Relaxed structures from a DFT study of In on P's site at the P core of the perfect 60° dislocation in InP (F-43m)

They can include metastable forms and reference structures, such as a clean host or a free molecule. Learned potentials proposed many of the starting structures, and made any amorphous part.

The defect in the perfect supercell (In289P287), relaxed in r2SCAN:
576
Lattice="21.7031 -20.4618 0 21.7031 20.4618 0 0 0 16.707" pbc="T T T"
P 21.711 -17.898 0
In 24.12 -17.048 0
P 16.875 -14.507 0
P 24.114 -14.491 0
In 19.285 -13.649 0
In 26.523 -13.64 0.001
P 12.057 -11.093 -0.001
P 19.284 -11.09 0
P 26.516 -11.084 0.001
In 14.466 -10.238 -0.001
In 21.694 -10.234 0
In 28.922 -10.228 0.008
P 14.465 -7.679 -0.001
P 21.691 -7.677 0
P 28.915 -7.676 0.002
In 9.65 -6.822 -0.001
In 16.874 -6.823 -0.001
In 24.1 -6.821 0
In 31.31 -6.788 0.044
P 9.652 -4.263 -0.001
P 16.873 -4.265 -0.001
P 24.092 -4.264 -0.001
In 4.844 -3.405 0
In 12.06 -3.408 -0.001
In 19.281 -3.41 -0.001
In 26.502 -3.41 -0.001
P 19.287 -0.852 -0.001
P 26.517 -0.853 0
P 33.745 -0.897 0.019
P 4.835 -0.847 0.001
P 12.06 -0.849 -0.001
P 41.017 -0.845 0.001
In 0.017 0.008 0.001
In 7.244 0.006 0
In 14.469 0.005 -0.001
In 21.698 0.001 -0.001
In 28.932 -0.004 0
P 7.241 2.564 0
P 14.469 2.565 -0.001
P 21.701 2.559 -0.001
P 28.934 2.554 -0.001
In 9.651 3.418 0
In 24.113 3.411 -0.001
P 9.649 5.978 0.001
P 24.116 5.968 -0.001
In 12.059 6.832 0
In 19.297 6.823 -0.001
P 12.059 9.399 0
P 19.299 9.38 0
P 26.529 9.379 -0.001
In 14.483 10.22 0.019
In 21.713 10.235 -0.001
In 28.941 10.231 -0.001
P 21.716 12.792 0.002
P 28.942 12.789 -0.001
In 24.128 13.646 0.001
In 16.942 13.674 0.005
P 24.14 16.203 0.003
In 19.392 17.063 0.038
P 31.225 -4.25 0.067
P 38.713 -4.25 0.062
P 14.504 12.813 0.052
In 33.655 -3.496 0.154
In 20.495 -17.055 2.088
P 20.494 -14.498 2.088
P 27.732 -14.49 2.089
In 15.671 -13.65 2.087
In 22.904 -13.644 2.088
P 15.67 -11.091 2.088
P 22.9 -11.087 2.089
P 30.14 -11.079 2.09
In 10.853 -10.236 2.086
In 18.08 -10.236 2.088
In 25.308 -10.232 2.09
In 32.549 -10.224 2.096
P 10.853 -7.677 2.087
P 18.078 -7.677 2.088
P 25.302 -7.677 2.09
P 32.546 -7.667 2.099
In 13.263 -6.823 2.087
In 20.487 -6.822 2.088
In 27.709 -6.818 2.094
In 34.945 -6.789 2.135
P 6.044 -4.261 2.089
P 13.262 -4.264 2.086
P 20.481 -4.264 2.087
P 27.658 -4.265 2.112
In 8.452 -3.408 2.088
In 15.67 -3.409 2.086
In 22.89 -3.409 2.086
In 30.051 -3.397 2.139
In 37.386 -3.412 2.087
P 22.9 -0.852 2.087
P 37.38 -0.858 2.088
P 1.222 -0.848 2.09
P 8.447 -0.849 2.088
P 15.672 -0.85 2.087
P 30.127 -0.843 2.098
In 3.63 0.005 2.09
In 10.857 0.004 2.088
In 18.083 0.003 2.086
In 25.312 0.001 2.087
In 32.547 0.003 2.086
In 39.793 -0.008 2.086
P 3.624 2.563 2.089
P 10.855 2.563 2.088
P 18.085 2.561 2.086
P 25.317 2.558 2.087
P 32.547 2.562 2.091
P 39.789 2.551 2.087
In 6.033 3.414 2.089
In 13.264 3.416 2.087
In 20.497 3.412 2.087
In 27.729 3.41 2.084
In 34.966 3.394 2.081
P 13.264 5.977 2.088
P 20.5 5.969 2.087
P 27.731 5.968 2.086
P 34.965 5.955 2.086
In 8.439 6.825 2.091
In 15.678 6.818 2.088
In 22.912 6.822 2.087
In 30.144 6.817 2.083
P 15.688 9.379 2.101
P 22.914 9.379 2.087
P 30.145 9.375 2.085
In 18.104 10.232 2.093
In 25.326 10.232 2.087
P 18.104 12.784 2.099
P 25.33 12.789 2.088
In 20.518 13.643 2.095
In 27.741 13.643 2.088
P 20.565 16.196 2.123
In 22.961 17.057 2.105
P 34.967 -4.252 2.197
P 21.705 -17.905 4.176
In 24.115 -17.051 4.177
P 16.877 -14.501 4.176
P 24.113 -14.493 4.177
In 19.287 -13.646 4.177
In 26.523 -13.639 4.177
P 12.057 -11.09 4.175
P 19.285 -11.088 4.177
P 26.521 -11.081 4.177
In 14.466 -10.236 4.176
In 21.694 -10.234 4.177
In 28.931 -10.224 4.179
P 14.465 -7.677 4.176
P 21.689 -7.677 4.177
P 28.927 -7.668 4.178
In 9.652 -6.822 4.176
In 16.874 -6.822 4.176
In 24.097 -6.821 4.178
In 31.335 -6.805 4.187
P 9.656 -4.264 4.175
P 16.869 -4.264 4.175
P 24.072 -4.264 4.184
P 31.327 -4.25 4.186
P 38.6 -4.261 4.178
In 4.851 -3.407 4.183
In 12.063 -3.409 4.175
In 19.276 -3.409 4.173
In 26.473 -3.404 4.194
In 33.742 -3.395 4.231
P 12.061 -0.85 4.176
P 19.284 -0.851 4.175
P 41.002 -0.855 4.177
P 4.835 -0.85 4.178
P 26.51 -0.847 4.18
P 33.749 -0.841 4.183
In 0.006 -0.002 4.176
In 7.243 0.004 4.178
In 14.47 0.004 4.176
In 21.695 0.002 4.175
In 28.922 0.012 4.18
In 36.168 -0.008 4.175
P 7.239 2.562 4.177
P 14.469 2.563 4.175
P 21.7 2.559 4.175
P 28.929 2.567 4.178
P 36.169 2.551 4.176
In 9.649 3.414 4.178
In 16.882 3.411 4.176
In 24.112 3.412 4.174
In 31.342 3.417 4.176
In 38.581 3.402 4.175
P 9.647 5.973 4.177
P 16.884 5.969 4.176
P 24.115 5.969 4.174
P 31.346 5.973 4.176
In 12.057 6.825 4.178
In 19.297 6.819 4.177
In 26.527 6.822 4.174
In 33.761 6.813 4.174
P 12.058 9.383 4.179
P 19.302 9.375 4.18
P 26.53 9.379 4.174
In 14.47 10.231 4.186
In 21.714 10.229 4.179
In 28.942 10.23 4.174
P 14.481 12.782 4.184
P 21.719 12.784 4.181
P 28.945 12.787 4.175
In 16.892 13.648 4.181
In 24.13 13.641 4.179
P 24.151 16.197 4.19
In 19.309 17.05 4.18
In 20.497 -17.055 6.265
P 20.495 -14.497 6.265
P 27.731 -14.491 6.265
In 15.672 -13.647 6.265
In 22.905 -13.643 6.265
P 15.67 -11.089 6.265
P 22.903 -11.085 6.265
P 30.14 -11.079 6.265
In 10.854 -10.235 6.265
In 18.079 -10.235 6.265
In 25.313 -10.23 6.265
In 32.55 -10.223 6.265
P 10.854 -7.677 6.265
P 18.075 -7.677 6.265
P 25.307 -7.673 6.265
P 32.553 -7.666 6.265
In 13.263 -6.822 6.265
In 20.484 -6.823 6.265
In 27.715 -6.813 6.265
In 34.969 -6.818 6.266
P 6.056 -4.265 6.265
P 13.263 -4.264 6.265
P 20.466 -4.265 6.265
P 27.702 -4.257 6.265
P 34.978 -4.268 6.265
In 8.46 -3.409 6.265
In 15.671 -3.409 6.265
In 22.869 -3.407 6.265
In 30.113 -3.402 6.265
In 37.389 -3.412 6.265
P 1.215 -0.852 6.265
P 8.449 -0.851 6.265
P 37.378 -0.855 6.265
P 15.672 -0.85 6.265
P 22.895 -0.849 6.265
P 30.129 -0.844 6.265
In 3.625 0.001 6.265
In 10.858 0.003 6.265
In 18.083 0.002 6.265
In 25.305 0.008 6.265
In 32.541 0.017 6.264
In 39.791 -0.005 6.265
P 3.62 2.559 6.265
P 10.855 2.561 6.265
P 18.085 2.56 6.265
P 25.312 2.565 6.265
P 32.547 2.57 6.264
P 39.789 2.553 6.265
In 6.03 3.413 6.265
In 13.265 3.413 6.265
In 20.498 3.409 6.265
In 27.724 3.419 6.265
In 34.965 3.405 6.265
P 13.265 5.972 6.265
P 20.501 5.966 6.265
P 27.73 5.975 6.265
P 34.964 5.963 6.265
In 8.438 6.825 6.265
In 15.678 6.818 6.265
In 22.914 6.818 6.265
In 30.142 6.825 6.264
P 15.683 9.373 6.265
P 22.918 9.374 6.265
P 30.144 9.381 6.265
In 18.094 10.232 6.265
In 25.329 10.229 6.265
P 18.098 12.787 6.265
P 25.334 12.785 6.265
In 20.511 13.642 6.265
In 27.744 13.64 6.265
P 20.517 16.198 6.265
In 22.927 17.053 6.265
In 31.335 -6.805 8.343
P 24.073 -4.264 8.345
P 31.327 -4.25 8.344
In 4.851 -3.407 8.347
In 26.473 -3.403 8.336
In 33.742 -3.394 8.299
P 26.51 -0.847 8.349
P 33.748 -0.841 8.346
In 28.922 0.012 8.349
In 14.47 10.231 8.345
P 14.481 12.782 8.348
P 21.719 12.784 8.349
In 16.892 13.648 8.349
P 24.151 16.197 8.339
In 19.309 17.05 8.35
P 21.705 -17.905 8.354
In 24.115 -17.051 8.353
P 16.877 -14.501 8.353
P 24.113 -14.493 8.353
In 19.287 -13.646 8.353
In 26.523 -13.639 8.353
P 12.057 -11.089 8.354
P 19.285 -11.088 8.353
P 26.521 -11.081 8.353
In 14.466 -10.236 8.354
In 21.694 -10.234 8.352
In 28.931 -10.224 8.351
P 14.465 -7.677 8.354
P 21.689 -7.676 8.352
P 28.927 -7.668 8.351
In 9.652 -6.822 8.354
In 16.874 -6.822 8.354
In 24.098 -6.821 8.351
P 9.656 -4.264 8.355
P 16.869 -4.264 8.355
P 38.6 -4.261 8.351
In 12.063 -3.409 8.354
In 19.276 -3.409 8.357
P 12.061 -0.85 8.354
P 19.284 -0.851 8.355
P 41.002 -0.855 8.353
P 4.835 -0.85 8.352
In 0.007 -0.002 8.353
In 7.244 0.004 8.352
In 14.47 0.004 8.354
In 21.695 0.002 8.355
In 36.168 -0.008 8.354
P 7.239 2.562 8.352
P 14.47 2.563 8.354
P 21.7 2.559 8.355
P 28.929 2.567 8.351
P 36.169 2.551 8.354
In 9.649 3.414 8.352
In 16.881 3.411 8.354
In 24.112 3.412 8.356
In 31.342 3.418 8.353
In 38.581 3.402 8.354
P 9.647 5.973 8.352
P 16.884 5.97 8.354
P 24.116 5.969 8.355
P 31.345 5.974 8.353
In 12.057 6.825 8.351
In 19.297 6.819 8.353
In 26.528 6.822 8.356
In 33.761 6.813 8.356
P 12.058 9.383 8.351
P 19.302 9.375 8.35
P 26.53 9.379 8.355
In 21.714 10.229 8.351
In 28.942 10.23 8.356
P 28.945 12.787 8.355
In 24.13 13.641 8.351
P 34.967 -4.251 10.333
In 20.495 -17.055 10.442
P 20.494 -14.498 10.441
P 27.733 -14.49 10.441
In 15.671 -13.65 10.442
In 22.904 -13.644 10.441
P 15.671 -11.091 10.442
P 22.9 -11.087 10.441
P 30.14 -11.078 10.44
In 10.853 -10.236 10.443
In 18.08 -10.235 10.442
In 25.309 -10.232 10.44
In 32.549 -10.223 10.434
P 10.853 -7.677 10.443
P 18.078 -7.677 10.442
P 25.302 -7.676 10.44
P 32.546 -7.667 10.431
In 13.263 -6.823 10.443
In 20.487 -6.822 10.442
In 27.71 -6.818 10.436
In 34.944 -6.788 10.397
P 6.044 -4.261 10.441
P 13.262 -4.264 10.444
P 20.482 -4.264 10.443
P 27.658 -4.264 10.418
In 8.452 -3.408 10.442
In 15.67 -3.409 10.444
In 22.89 -3.409 10.443
In 30.051 -3.397 10.392
In 37.386 -3.412 10.442
P 22.9 -0.852 10.442
P 37.38 -0.857 10.441
P 1.222 -0.848 10.439
P 8.447 -0.849 10.441
P 15.672 -0.85 10.443
P 30.126 -0.843 10.431
In 3.63 0.005 10.44
In 10.857 0.004 10.442
In 18.083 0.003 10.444
In 25.312 0.001 10.442
In 32.546 0.005 10.442
In 39.793 -0.008 10.444
P 3.624 2.563 10.441
P 10.855 2.564 10.441
P 18.085 2.561 10.444
P 25.317 2.559 10.443
P 32.547 2.563 10.438
P 39.789 2.551 10.442
In 6.033 3.415 10.441
In 13.264 3.417 10.442
In 20.497 3.412 10.443
In 27.729 3.411 10.445
In 34.966 3.394 10.448
P 13.264 5.977 10.442
P 20.5 5.969 10.443
P 27.731 5.968 10.444
P 34.965 5.956 10.444
In 8.439 6.826 10.439
In 15.678 6.819 10.442
In 22.912 6.822 10.443
In 30.144 6.817 10.446
P 15.688 9.38 10.43
P 22.914 9.379 10.443
P 30.145 9.376 10.444
In 18.104 10.232 10.438
In 25.326 10.232 10.443
P 18.104 12.784 10.431
P 25.33 12.789 10.441
In 20.518 13.643 10.435
In 27.741 13.643 10.442
P 20.565 16.196 10.406
In 22.961 17.057 10.425
In 33.656 -3.49 12.376
P 21.711 -17.898 12.529
In 24.12 -17.048 12.53
P 16.875 -14.507 12.53
P 24.114 -14.491 12.53
In 19.285 -13.649 12.53
In 26.523 -13.64 12.529
P 12.057 -11.093 12.531
P 19.284 -11.09 12.53
P 26.516 -11.084 12.529
In 14.466 -10.238 12.531
In 21.694 -10.234 12.53
In 28.923 -10.228 12.522
P 14.465 -7.679 12.531
P 21.691 -7.676 12.53
P 28.915 -7.675 12.528
In 9.65 -6.821 12.531
In 16.874 -6.823 12.53
In 24.1 -6.821 12.53
In 31.311 -6.787 12.486
P 9.652 -4.263 12.53
P 16.873 -4.265 12.531
P 24.092 -4.264 12.531
P 31.227 -4.249 12.463
P 38.713 -4.25 12.467
In 4.844 -3.405 12.529
In 12.06 -3.408 12.531
In 19.281 -3.41 12.531
In 26.502 -3.41 12.531
P 19.287 -0.852 12.531
P 26.517 -0.853 12.53
P 33.744 -0.893 12.508
P 4.835 -0.847 12.529
P 12.06 -0.849 12.53
P 41.017 -0.845 12.528
In 0.017 0.008 12.528
In 7.244 0.006 12.53
In 14.469 0.005 12.531
In 21.698 0.001 12.531
In 28.932 -0.004 12.529
In 36.164 -0.047 12.543
P 36.168 2.523 12.533
P 7.241 2.564 12.53
P 14.469 2.565 12.531
P 21.701 2.559 12.531
P 28.934 2.555 12.531
In 9.651 3.418 12.53
In 16.881 3.415 12.532
In 24.114 3.411 12.531
In 31.351 3.398 12.536
In 38.575 3.394 12.532
P 9.649 5.979 12.529
P 16.883 5.975 12.532
P 24.116 5.969 12.531
P 31.348 5.959 12.533
In 12.059 6.832 12.53
In 19.297 6.823 12.531
In 26.528 6.821 12.531
In 33.76 6.81 12.532
P 12.059 9.4 12.53
P 19.299 9.38 12.53
P 26.529 9.379 12.531
In 14.483 10.221 12.512
In 21.713 10.235 12.53
In 28.941 10.231 12.531
P 14.503 12.816 12.481
P 21.716 12.792 12.528
P 28.942 12.789 12.531
In 24.128 13.646 12.528
In 16.941 13.674 12.526
P 24.14 16.203 12.527
In 19.392 17.063 12.492
In 20.502 -17.049 14.618
P 20.497 -14.492 14.618
P 27.732 -14.489 14.618
In 15.67 -13.653 14.618
In 22.907 -13.64 14.618
P 15.67 -11.094 14.618
P 22.902 -11.083 14.618
P 30.124 -11.079 14.618
In 18.079 -10.237 14.618
In 25.311 -10.229 14.618
In 32.53 -10.242 14.619
P 10.853 -7.677 14.618
P 18.078 -7.678 14.618
P 25.307 -7.673 14.618
P 32.489 -7.648 14.619
In 34.963 -7.216 14.621
In 13.262 -6.823 14.618
In 20.487 -6.823 14.618
In 27.714 -6.813 14.618
P 6.043 -4.26 14.618
P 13.262 -4.264 14.618
P 20.483 -4.265 14.618
P 27.709 -4.259 14.618
In 34.977 -4.145 14.617
In 37.581 -3.491 14.617
In 8.451 -3.407 14.618
In 15.671 -3.409 14.618
In 22.891 -3.411 14.618
In 30.127 -3.411 14.618
P 22.902 -0.853 14.618
P 30.136 -0.856 14.618
P 37.408 -0.894 14.618
P 1.221 -0.847 14.618
P 8.447 -0.848 14.618
P 15.673 -0.85 14.618
In 3.63 0.005 14.618
In 10.856 0.006 14.618
In 18.083 0.002 14.618
In 25.314 -0.001 14.618
In 32.565 -0.044 14.618
In 39.798 0 14.618
P 32.556 2.526 14.618
P 3.624 2.563 14.618
P 10.855 2.566 14.618
P 18.086 2.561 14.618
P 25.317 2.557 14.618
P 39.797 2.559 14.618
In 6.034 3.414 14.618
In 13.265 3.419 14.618
In 20.498 3.412 14.618
In 27.731 3.408 14.618
In 34.964 3.388 14.618
P 34.964 5.949 14.618
P 13.265 5.981 14.618
P 20.5 5.97 14.618
P 27.732 5.966 14.618
In 8.439 6.821 14.618
In 15.677 6.831 14.618
In 22.912 6.822 14.618
In 30.144 6.817 14.618
P 15.679 9.398 14.619
P 22.914 9.38 14.618
P 30.144 9.375 14.618
In 18.1 10.237 14.619
In 25.326 10.234 14.618
In 32.556 10.226 14.618
P 18.108 12.793 14.618
P 25.328 12.791 14.618
In 27.739 13.644 14.618
In 20.523 13.654 14.618
P 20.536 16.209 14.618
In 22.942 17.057 14.618
In 36.164 -0.048 16.693
P 36.168 2.523 16.703
In 16.881 3.415 16.705
In 31.351 3.398 16.7
In 38.575 3.393 16.705
P 16.883 5.975 16.705
P 31.348 5.958 16.704
In 26.527 6.821 16.705
In 33.76 6.809 16.705
